Relaxed structures: P63/mmc Ti(10-10) on Ibam V6Si5(010)

5 cells of Ti(10-10) on 2 of V6Si5(010), with [0001] along [001]; the film is strained by +3.4% and +1.5% in the plane and −1.9% along its normal. The learned potential PET-MAD placed the film on the substrate, for up to three pairs of terminations. DFT then relaxed up to 6 Å on each side of the interface, with the rest of the substrate held and the rest of the film rigid, and the same atoms of each slab alone.

The interface (40 Si, 50 Ti and 48 V atoms), relaxed in r2SCAN+rVV10:
138
Lattice="4.7929 0 0 0 14.8763 0 0 0 40.32" pbc="T T F"
Si 1.206 7.424 6.792
Si 1.206 14.862 6.792
Si 0.21 2.88 7.244
Si 2.181 4.568 7.243
Si 0.21 10.318 7.244
Si 2.181 12.006 7.243
V 2.581 1.919 7.445
V 4.596 5.519 7.448
V 2.581 9.358 7.445
V 4.596 12.957 7.448
V 4.752 0.894 8.811
V 2.442 6.542 8.82
V 4.752 8.332 8.811
V 2.442 13.98 8.82
V 3.594 3.72 9.233
V 3.594 11.158 9.233
V 1.199 3.722 9.366
V 1.199 11.16 9.366
Si 2.39 1.529 9.791
Si 0.005 5.91 9.794
Si 2.39 8.967 9.791
Si 0.005 13.348 9.794
Si 4.777 2.245 10.931
Si 2.414 5.192 10.936
Si 4.777 9.684 10.931
Si 2.414 12.63 10.936
V 1.198 0.001 11.316
V 3.595 0.001 11.32
V 1.198 7.439 11.316
V 3.595 7.439 11.32
V 2.397 2.871 12.047
V 0 4.567 12.047
V 2.397 10.309 12.047
V 0 12.006 12.047
Si 2.397 0.666 13.306
V 0 1.837 13.277
V 2.397 5.601 13.277
Si 0 6.773 13.306
Si 2.397 8.104 13.306
V 0 9.275 13.277
V 2.397 13.039 13.277
Si 0 14.211 13.306
Si 1.198 3.719 14.309
Si 3.595 3.719 14.309
Si 1.198 11.157 14.309
Si 3.595 11.157 14.309
Si 0 0.666 15.312
V 2.397 1.837 15.341
V 0 5.601 15.341
Si 2.397 6.773 15.312
Si 0 8.104 15.312
V 2.397 9.275 15.341
V 0 13.039 15.341
Si 2.397 14.211 15.312
V 0.012 10.313 16.543
V 2.391 12.005 16.544
V 4.782 2.854 16.592
V 2.399 4.559 16.575
V 1.175 0.015 17.328
V 3.582 0.017 17.315
V 1.218 7.434 17.29
V 3.609 7.425 17.285
Si 2.373 2.238 17.735
Si 0.014 5.19 17.693
Si 2.42 9.682 17.652
Si 4.772 12.632 17.669
Si 2.413 5.917 18.81
Si 4.792 8.956 18.758
Si 2.4 13.36 18.804
Si 4.741 1.528 18.918
V 1.2 11.148 19.233
V 1.174 3.741 19.332
V 3.581 3.75 19.32
V 3.591 11.134 19.283
V 0.093 6.569 19.837
V 2.366 8.331 19.766
V 0.017 13.977 19.798
V 2.265 0.874 19.967
V 0.385 9.541 21.008
V 2.259 12.579 21.047
V 2.342 5.632 21.18
V 4.779 1.881 21.371
Si 2.458 3.073 21.397
Si 4.657 12.031 21.384
Si 4.679 4.577 21.459
Si 2.816 10.095 21.627
Si 3.75 7.671 21.73
Si 3.442 14.597 21.87
Ti 1.415 7.836 22.783
Ti 1.053 13.913 22.828
Ti 1.818 1.595 23.258
Ti 1.121 10.855 23.318
Ti 1.523 4.501 23.382
Ti 3.948 3.318 23.705
Ti 3.982 6.158 23.738
Ti 3.439 12.398 23.709
Ti 3.882 9.137 23.909
Ti 4.077 0.417 24.18
Ti 1.49 6.318 25.511
Ti 1.45 3.139 25.643
Ti 1.462 9.163 25.567
Ti 1.351 12.33 25.559
Ti 1.576 0.225 25.704
Ti 3.88 4.777 26.241
Ti 3.853 10.723 26.19
Ti 3.863 1.805 26.411
Ti 3.872 7.723 26.353
Ti 3.876 13.661 26.407
Ti 1.482 1.76 28.054
Ti 1.482 4.735 28.054
Ti 1.482 7.71 28.054
Ti 1.482 10.686 28.054
Ti 1.482 13.661 28.054
Ti 3.881 0.278 28.843
Ti 3.881 3.253 28.843
Ti 3.881 6.228 28.843
Ti 3.881 9.203 28.843
Ti 3.881 12.179 28.843
Ti 1.474 0.27 30.562
Ti 1.474 3.246 30.562
Ti 1.474 6.221 30.562
Ti 1.474 9.196 30.562
Ti 1.474 12.171 30.562
Ti 3.87 1.762 31.312
Ti 3.87 4.738 31.312
Ti 3.87 7.713 31.312
Ti 3.87 10.688 31.312
Ti 3.87 13.664 31.312
Ti 1.474 1.746 32.904
Ti 1.474 4.721 32.904
Ti 1.474 7.697 32.904
Ti 1.474 10.672 32.904
Ti 1.474 13.647 32.904
Ti 3.864 0.267 33.634
Ti 3.864 3.242 33.634
Ti 3.864 6.217 33.634
Ti 3.864 9.192 33.634
Ti 3.864 12.168 33.634

The slab of Ibam V6Si5(010) alone (40 Si and 48 V atoms), relaxed in r2SCAN+rVV10:
88
Lattice="4.7929 0 0 0 14.8763 0 0 0 28.8" pbc="T T F"
Si 1.206 7.424 6.891
Si 1.206 14.862 6.891
Si 0.21 2.88 7.343
Si 2.181 4.568 7.341
Si 0.21 10.318 7.343
Si 2.181 12.006 7.341
V 2.581 1.919 7.543
V 4.596 5.519 7.546
V 2.581 9.358 7.543
V 4.596 12.957 7.546
V 4.752 0.894 8.91
V 2.442 6.542 8.918
V 4.752 8.332 8.91
V 2.442 13.98 8.918
V 3.594 3.72 9.332
V 3.594 11.158 9.332
V 1.199 3.722 9.464
V 1.199 11.16 9.464
Si 2.39 1.529 9.89
Si 0.005 5.91 9.892
Si 2.39 8.967 9.89
Si 0.005 13.348 9.892
Si 4.777 2.245 11.03
Si 2.414 5.192 11.034
Si 4.777 9.684 11.03
Si 2.414 12.63 11.034
V 1.198 0.001 11.414
V 3.595 0.001 11.419
V 1.198 7.439 11.414
V 3.595 7.439 11.419
V 2.397 2.871 12.146
V 0 4.567 12.146
V 2.397 10.309 12.146
V 0 12.006 12.146
Si 2.397 0.666 13.404
V 0 1.837 13.375
V 2.397 5.601 13.375
Si 0 6.773 13.404
Si 2.397 8.104 13.404
V 0 9.275 13.375
V 2.397 13.039 13.375
Si 0 14.211 13.404
Si 1.198 3.719 14.407
Si 3.595 3.719 14.407
Si 1.198 11.157 14.407
Si 3.595 11.157 14.407
Si 0 0.666 15.41
V 2.397 1.837 15.439
V 0 5.601 15.439
Si 2.397 6.773 15.41
Si 0 8.104 15.41
V 2.397 9.275 15.439
V 0 13.039 15.439
Si 2.397 14.211 15.41
V 4.789 2.867 16.67
V 2.4 4.572 16.67
V 4.789 10.305 16.67
V 2.4 12.01 16.67
V 1.198 0 17.406
V 3.595 0 17.403
V 1.198 7.438 17.406
V 3.595 7.438 17.403
Si 2.371 2.252 17.782
Si 0.025 5.186 17.782
Si 2.371 9.69 17.782
Si 0.025 12.624 17.782
Si 4.781 1.526 18.924
Si 2.409 5.913 18.924
Si 4.781 8.964 18.924
Si 2.409 13.351 18.924
V 3.595 3.719 19.343
V 3.595 11.157 19.343
V 1.198 3.719 19.454
V 1.198 11.157 19.454
V 2.332 0.899 19.902
V 0.066 6.538 19.901
V 2.332 8.338 19.902
V 0.066 13.976 19.901
V 0.257 1.948 21.259
V 2.137 5.491 21.258
V 0.257 9.386 21.259
V 2.137 12.929 21.258
Si 2.669 2.862 21.523
Si 4.518 4.578 21.523
Si 2.669 10.3 21.523
Si 4.518 12.016 21.523
Si 3.596 7.436 21.908
Si 3.596 14.874 21.908

The strained slab of P63/mmc Ti(10-10) alone (50 Ti atoms), relaxed in r2SCAN+rVV10:
50
Lattice="4.7929 0 0 0 14.8763 0 0 0 24" pbc="T T F"
Ti 1.432 1.763 6.735
Ti 1.431 4.735 6.736
Ti 1.429 7.712 6.735
Ti 1.431 10.689 6.736
Ti 1.428 13.66 6.735
Ti 3.841 0.274 7.494
Ti 3.837 3.25 7.493
Ti 3.84 6.225 7.494
Ti 3.838 9.2 7.494
Ti 3.838 12.176 7.493
Ti 1.446 0.272 9.098
Ti 1.441 3.248 9.099
Ti 1.445 6.223 9.099
Ti 1.443 9.198 9.099
Ti 1.443 12.174 9.099
Ti 3.842 1.762 9.889
Ti 3.842 4.737 9.888
Ti 3.843 7.713 9.889
Ti 3.842 10.688 9.889
Ti 3.846 13.663 9.889
Ti 1.448 1.758 11.602
Ti 1.448 4.733 11.602
Ti 1.448 7.709 11.602
Ti 1.448 10.684 11.602
Ti 1.448 13.659 11.602
Ti 3.847 0.276 12.39
Ti 3.847 3.251 12.39
Ti 3.847 6.226 12.39
Ti 3.847 9.202 12.39
Ti 3.847 12.177 12.39
Ti 1.44 0.269 14.11
Ti 1.44 3.244 14.11
Ti 1.44 6.219 14.11
Ti 1.44 9.194 14.11
Ti 1.44 12.17 14.11
Ti 3.836 1.761 14.86
Ti 3.836 4.736 14.86
Ti 3.836 7.711 14.86
Ti 3.836 10.687 14.86
Ti 3.836 13.662 14.86
Ti 1.44 1.744 16.452
Ti 1.44 4.72 16.452
Ti 1.44 7.695 16.452
Ti 1.44 10.67 16.452
Ti 1.44 13.645 16.452
Ti 3.83 0.265 17.182
Ti 3.83 3.24 17.182
Ti 3.83 6.215 17.182
Ti 3.83 9.191 17.182
Ti 3.83 12.166 17.182

The interface (40 Si, 50 Ti and 48 V atoms), relaxed in r2SCAN+rVV10:
138
Lattice="4.7929 0 0 0 14.8763 0 0 0 40.32" pbc="T T F"
Si 1.198 7.432 6.949
Si 3.594 7.436 6.941
Si 1.198 14.87 6.949
Si 3.594 14.874 6.941
Si 0.01 2.902 7.452
Si 2.383 4.533 7.452
Si 0.01 10.341 7.452
Si 2.383 11.972 7.452
V 2.401 1.952 7.646
V 4.785 5.478 7.647
V 2.401 9.39 7.646
V 4.785 12.916 7.647
V 0.002 0.916 9.012
V 2.398 6.521 9.014
V 0.002 8.354 9.012
V 2.398 13.959 9.014
V 1.199 3.721 9.526
V 3.596 3.719 9.518
V 1.199 11.159 9.526
V 3.596 11.157 9.518
Si 2.396 1.528 10.01
Si 4.792 5.909 10.01
Si 2.396 8.966 10.01
Si 4.792 13.347 10.01
Si 0.001 2.245 11.145
Si 2.398 5.193 11.147
Si 0.001 9.683 11.145
Si 2.398 12.631 11.147
V 1.197 0 11.531
V 3.596 0.001 11.531
V 1.197 7.439 11.531
V 3.596 7.439 11.531
V 2.397 2.871 12.258
V 0 4.567 12.258
V 2.397 10.309 12.258
V 0 12.006 12.258
Si 2.397 0.666 13.516
V 0 1.837 13.487
V 2.397 5.601 13.487
Si 0 6.773 13.516
Si 2.397 8.104 13.516
V 0 9.275 13.487
V 2.397 13.039 13.487
Si 0 14.211 13.516
Si 1.198 3.719 14.519
Si 3.595 3.719 14.519
Si 1.198 11.157 14.519
Si 3.595 11.157 14.519
Si 0 0.666 15.522
Si 2.397 6.773 15.522
Si 0 8.104 15.522
Si 2.397 14.211 15.522
V 2.397 1.837 15.551
V 0 5.601 15.551
V 2.397 9.275 15.551
V 0 13.039 15.551
V 2.383 12.003 16.749
V 0.007 2.874 16.777
V 2.404 4.561 16.767
V 4.784 10.314 16.758
V 1.195 0 17.507
V 3.6 0.012 17.513
V 1.193 7.442 17.509
V 3.589 7.437 17.507
Si 2.424 2.239 17.913
Si 4.789 5.207 17.919
Si 2.378 9.682 17.886
Si 4.777 12.634 17.899
Si 2.397 5.926 19.036
Si 4.759 8.963 19.014
Si 2.397 13.335 18.989
Si 0.035 1.522 19.055
V 1.239 3.718 19.469
V 1.161 11.142 19.493
V 3.547 11.137 19.49
V 3.616 3.729 19.554
V 2.354 8.329 20.041
V 2.451 0.812 20.078
V 4.75 6.637 20.115
V 0.036 14.021 20.051
V 2.29 12.984 21.319
V 4.716 1.964 21.407
V 2.575 5.554 21.373
V 4.742 9.325 21.358
Si 0.236 4.549 21.534
Si 4.739 11.947 21.526
Si 2.333 2.864 21.623
Si 2.271 10.376 21.637
Ti 1.597 0.471 22.68
Ti 3.018 8.014 22.705
Ti 3.962 13.923 23.005
Ti 0.602 6.467 23.205
Ti 3.429 4.512 23.471
Ti 3.689 10.998 23.643
Ti 1.335 12.298 23.715
Ti 3.872 1.695 23.812
Ti 1.06 3.425 23.792
Ti 0.816 9.268 23.797
Ti 2.793 6.522 25.248
Ti 2.559 0.325 25.453
Ti 2.886 9.317 25.546
Ti 2.908 3.466 25.732
Ti 2.892 12.464 25.688
Ti 0.302 13.974 25.971
Ti 0.527 5.02 26.075
Ti 0.5 10.905 26.143
Ti 0.506 7.911 26.196
Ti 0.535 2.023 26.276
Ti 2.92 1.926 27.911
Ti 2.92 4.902 27.911
Ti 2.92 7.877 27.911
Ti 2.92 10.852 27.911
Ti 2.92 13.827 27.911
Ti 0.525 0.444 28.699
Ti 0.525 3.419 28.699
Ti 0.525 6.394 28.699
Ti 0.525 9.37 28.699
Ti 0.525 12.345 28.699
Ti 2.911 0.437 30.418
Ti 2.911 3.412 30.418
Ti 2.911 6.387 30.418
Ti 2.911 9.363 30.418
Ti 2.911 12.338 30.418
Ti 0.515 1.929 31.169
Ti 0.515 4.904 31.169
Ti 0.515 7.879 31.169
Ti 0.515 10.855 31.169
Ti 0.515 13.83 31.169
Ti 2.912 1.913 32.761
Ti 2.912 4.888 32.761
Ti 2.912 7.863 32.761
Ti 2.912 10.838 32.761
Ti 2.912 13.814 32.761
Ti 0.509 0.433 33.49
Ti 0.509 3.408 33.49
Ti 0.509 6.384 33.49
Ti 0.509 9.359 33.49
Ti 0.509 12.334 33.49

The slab of Ibam V6Si5(010) alone (40 Si and 48 V atoms), relaxed in r2SCAN+rVV10:
88
Lattice="4.7929 0 0 0 14.8763 0 0 0 28" pbc="T T F"
Si 1.198 7.432 6.676
Si 3.594 7.436 6.667
Si 1.198 14.87 6.676
Si 3.594 14.874 6.667
Si 0.01 2.902 7.179
Si 2.383 4.533 7.178
Si 0.01 10.341 7.179
Si 2.383 11.972 7.178
V 2.401 1.952 7.372
V 4.785 5.478 7.373
V 2.401 9.39 7.372
V 4.785 12.916 7.373
V 0.002 0.916 8.738
V 2.398 6.521 8.74
V 0.002 8.354 8.738
V 2.398 13.959 8.74
V 3.596 3.719 9.245
V 3.596 11.157 9.245
V 1.199 3.721 9.253
V 1.199 11.159 9.253
Si 2.396 1.528 9.736
Si 4.792 5.909 9.736
Si 2.396 8.966 9.736
Si 4.792 13.347 9.736
Si 0.001 2.245 10.872
Si 2.398 5.193 10.874
Si 0.001 9.683 10.872
Si 2.398 12.631 10.874
V 1.197 0 11.257
V 3.596 0.001 11.258
V 1.197 7.439 11.257
V 3.596 7.439 11.258
V 2.397 2.871 11.984
V 0 4.567 11.984
V 2.397 10.309 11.984
V 0 12.006 11.984
Si 2.397 0.666 13.243
V 0 1.837 13.214
V 2.397 5.601 13.214
Si 0 6.773 13.243
Si 2.397 8.104 13.243
V 0 9.275 13.214
V 2.397 13.039 13.214
Si 0 14.211 13.243
Si 1.198 3.719 14.246
Si 3.595 3.719 14.246
Si 1.198 11.157 14.246
Si 3.595 11.157 14.246
Si 0 0.666 15.249
Si 2.397 6.773 15.249
Si 0 8.104 15.249
Si 2.397 14.211 15.249
V 2.397 1.837 15.278
V 0 5.601 15.278
V 2.397 9.275 15.278
V 0 13.039 15.278
V 4.788 2.864 16.509
V 2.402 4.574 16.51
V 0.005 10.302 16.509
V 2.392 12.013 16.51
V 1.208 0.01 17.256
V 1.189 7.428 17.256
V 3.585 7.448 17.256
V 3.604 14.867 17.256
Si 2.372 2.248 17.61
Si 0.025 5.19 17.61
Si 2.421 9.687 17.61
Si 4.768 12.628 17.61
Si 0.017 1.508 18.793
Si 2.381 5.931 18.794
Si 4.777 8.946 18.794
Si 2.413 13.369 18.794
V 3.595 3.719 19.114
V 1.198 11.157 19.114
V 1.198 3.719 19.332
V 3.595 11.157 19.333
V 2.419 0.911 19.731
V 4.772 6.529 19.731
V 2.375 8.349 19.731
V 0.021 13.967 19.731
V 0.367 2.124 21.052
V 2.03 5.312 21.052
V 4.426 9.563 21.052
V 2.764 12.75 21.052
Si 2.739 2.847 21.342
Si 4.452 4.59 21.341
Si 2.054 10.286 21.342
Si 0.343 12.029 21.341

The interface (40 Si, 50 Ti and 48 V atoms), relaxed in r2SCAN+rVV10:
138
Lattice="4.7929 0 0 0 14.8763 0 0 0 40.32" pbc="T T F"
Si 4.772 2.871 6.926
Si 2.416 4.57 6.926
Si 4.772 10.309 6.926
Si 2.416 12.008 6.926
V 2.381 1.885 7.179
V 0.017 5.549 7.175
V 2.381 9.323 7.179
V 0.017 12.987 7.175
V 4.792 0.887 8.473
V 2.395 6.549 8.473
V 4.792 8.325 8.473
V 2.395 13.988 8.473
V 1.201 3.719 8.97
V 3.596 3.718 8.983
V 1.201 11.157 8.97
V 3.596 11.156 8.983
Si 2.395 1.514 9.484
Si 0 5.923 9.482
Si 2.395 8.952 9.484
Si 0 13.361 9.482
Si 0.004 2.24 10.607
Si 2.396 5.196 10.61
Si 0.004 9.678 10.607
Si 2.396 12.634 10.61
V 1.198 -0.001 11
V 3.595 -0.001 11
V 1.198 7.437 11
V 3.595 7.437 11
V 2.398 2.872 11.753
V 0.001 4.564 11.755
V 2.398 10.31 11.753
V 0.001 12.002 11.755
Si 2.397 0.666 12.981
V 0 1.837 12.952
V 2.397 5.601 12.952
Si 0 6.773 12.981
Si 2.397 8.104 12.981
V 0 9.275 12.952
V 2.397 13.039 12.952
Si 0 14.211 12.981
Si 1.198 3.719 13.983
Si 3.595 3.719 13.983
Si 1.198 11.157 13.983
Si 3.595 11.157 13.983
Si 0 0.666 14.986
V 2.397 1.837 15.015
V 0 5.601 15.015
Si 2.397 6.773 14.986
Si 0 8.104 14.986
V 2.397 9.275 15.015
V 0 13.039 15.015
Si 2.397 14.211 14.986
V 0 2.871 16.245
V 2.397 4.567 16.245
V 0 10.309 16.245
V 2.397 12.006 16.245
V 1.22 0.028 16.981
V 3.604 0.018 16.987
V 1.189 7.415 16.995
V 3.587 7.417 16.995
Si 2.403 9.67 17.302
Si 0.054 12.659 17.317
Si 2.396 2.246 17.4
Si 4.785 5.182 17.387
Si 0.016 1.564 18.529
Si 4.766 8.958 18.521
Si 2.403 13.382 18.521
Si 2.387 5.903 18.569
V 3.612 11.188 18.812
V 1.223 11.113 18.85
V 1.19 3.716 19.023
V 3.58 3.711 19.012
V 2.393 8.415 19.425
V 0.038 14.085 19.393
V 2.436 0.92 19.648
V 4.774 6.454 19.576
Si 0.149 12.135 20.716
V 4.139 9.861 20.806
V 2.568 12.603 20.883
V 0.048 1.849 20.966
V 2.337 5.575 21.034
Si 4.669 4.399 21.107
Si 2.4 3.055 21.203
Si 1.746 10.268 21.332
Si 1.187 7.768 21.398
Si 3.613 7.621 21.484
Si 1.319 14.606 21.645
Si 3.715 14.604 21.644
Ti 0.188 6.06 22.984
Ti 0.312 11.961 23.102
Ti 0.474 3.148 23.219
Ti 2.59 1.513 23.258
Ti 0.17 9.103 23.267
Ti 2.847 4.428 23.536
Ti 2.739 10.655 23.692
Ti 2.574 13.53 23.721
Ti 2.51 7.399 23.758
Ti 0.126 0.258 23.853
Ti 0.405 4.744 25.494
Ti 0.283 7.559 25.538
Ti 0.39 10.58 25.533
Ti 0.43 13.328 25.583
Ti 0.756 1.94 25.658
Ti 3.089 2.984 25.966
Ti 2.798 0.116 26.059
Ti 2.747 9.053 26.121
Ti 2.765 6.075 26.211
Ti 2.791 12.017 26.228
Ti 0.377 0.213 27.92
Ti 0.377 3.188 27.92
Ti 0.377 6.164 27.92
Ti 0.377 9.139 27.92
Ti 0.377 12.114 27.92
Ti 2.775 1.706 28.708
Ti 2.775 4.681 28.708
Ti 2.775 7.657 28.708
Ti 2.775 10.632 28.708
Ti 2.775 13.607 28.708
Ti 0.368 1.699 30.427
Ti 0.368 4.674 30.427
Ti 0.368 7.649 30.427
Ti 0.368 10.625 30.427
Ti 0.368 13.6 30.427
Ti 2.765 0.216 31.178
Ti 2.765 3.191 31.178
Ti 2.765 6.166 31.178
Ti 2.765 9.141 31.178
Ti 2.765 12.117 31.178
Ti 0.368 0.199 32.77
Ti 0.368 3.175 32.77
Ti 0.368 6.15 32.77
Ti 0.368 9.125 32.77
Ti 0.368 12.1 32.77
Ti 2.758 1.695 33.5
Ti 2.758 4.67 33.5
Ti 2.758 7.646 33.5
Ti 2.758 10.621 33.5
Ti 2.758 13.596 33.5

The slab of Ibam V6Si5(010) alone (40 Si and 48 V atoms), relaxed in r2SCAN+rVV10:
88
Lattice="4.7929 0 0 0 14.8763 0 0 0 28" pbc="T T F"
Si 4.772 2.871 6.687
Si 2.416 4.57 6.686
Si 4.772 10.309 6.687
Si 2.416 12.008 6.686
V 2.381 1.885 6.94
V 0.017 5.549 6.936
V 2.381 9.323 6.94
V 0.017 12.987 6.936
V 4.792 0.887 8.233
V 2.395 6.549 8.234
V 4.792 8.325 8.233
V 2.395 13.988 8.234
V 1.201 3.719 8.731
V 3.596 3.718 8.744
V 1.201 11.157 8.731
V 3.596 11.156 8.744
Si 2.395 1.514 9.245
Si 0 5.923 9.243
Si 2.395 8.952 9.245
Si 0 13.361 9.243
Si 0.004 2.24 10.368
Si 2.396 5.196 10.37
Si 0.004 9.678 10.368
Si 2.396 12.634 10.37
V 1.198 -0.001 10.76
V 3.595 -0.001 10.761
V 1.198 7.437 10.76
V 3.595 7.437 10.761
V 2.398 2.872 11.513
V 0.001 4.564 11.515
V 2.398 10.31 11.513
V 0.001 12.002 11.515
Si 2.397 0.666 12.741
V 0 1.837 12.712
V 2.397 5.601 12.712
Si 0 6.773 12.741
Si 2.397 8.104 12.741
V 0 9.275 12.712
V 2.397 13.039 12.712
Si 0 14.211 12.741
Si 1.198 3.719 13.744
Si 3.595 3.719 13.744
Si 1.198 11.157 13.744
Si 3.595 11.157 13.744
Si 0 0.666 14.747
Si 2.397 6.773 14.747
Si 0 8.104 14.747
Si 2.397 14.211 14.747
V 2.397 1.837 14.776
V 0 5.601 14.776
V 2.397 9.275 14.776
V 0 13.039 14.776
V 0 2.871 16.006
V 2.397 4.567 16.006
V 0 10.309 16.006
V 2.397 12.006 16.006
V 1.212 0.004 16.738
V 1.184 7.434 16.738
V 3.581 7.442 16.738
V 3.609 14.873 16.738
Si 2.389 2.248 17.123
Si 0.007 5.191 17.123
Si 2.403 9.686 17.123
Si 4.786 12.629 17.123
Si 0.018 1.522 18.264
Si 2.378 5.916 18.264
Si 4.775 8.96 18.264
Si 2.415 13.354 18.264
V 3.595 3.719 18.695
V 1.198 11.157 18.695
V 1.198 3.719 18.797
V 3.595 11.157 18.797
V 2.433 0.925 19.254
V 4.757 6.513 19.254
V 2.36 8.364 19.254
V 0.037 13.951 19.254
V 0.225 2.013 20.616
V 2.171 5.425 20.616
V 4.568 9.451 20.616
V 2.622 12.864 20.616
Si 2.664 2.875 20.885
Si 4.525 4.563 20.885
Si 2.129 10.313 20.885
Si 0.267 12.002 20.885
Si 3.722 0.095 21.316
Si 3.468 7.343 21.316
Si 1.071 7.533 21.316
Si 1.325 14.782 21.316
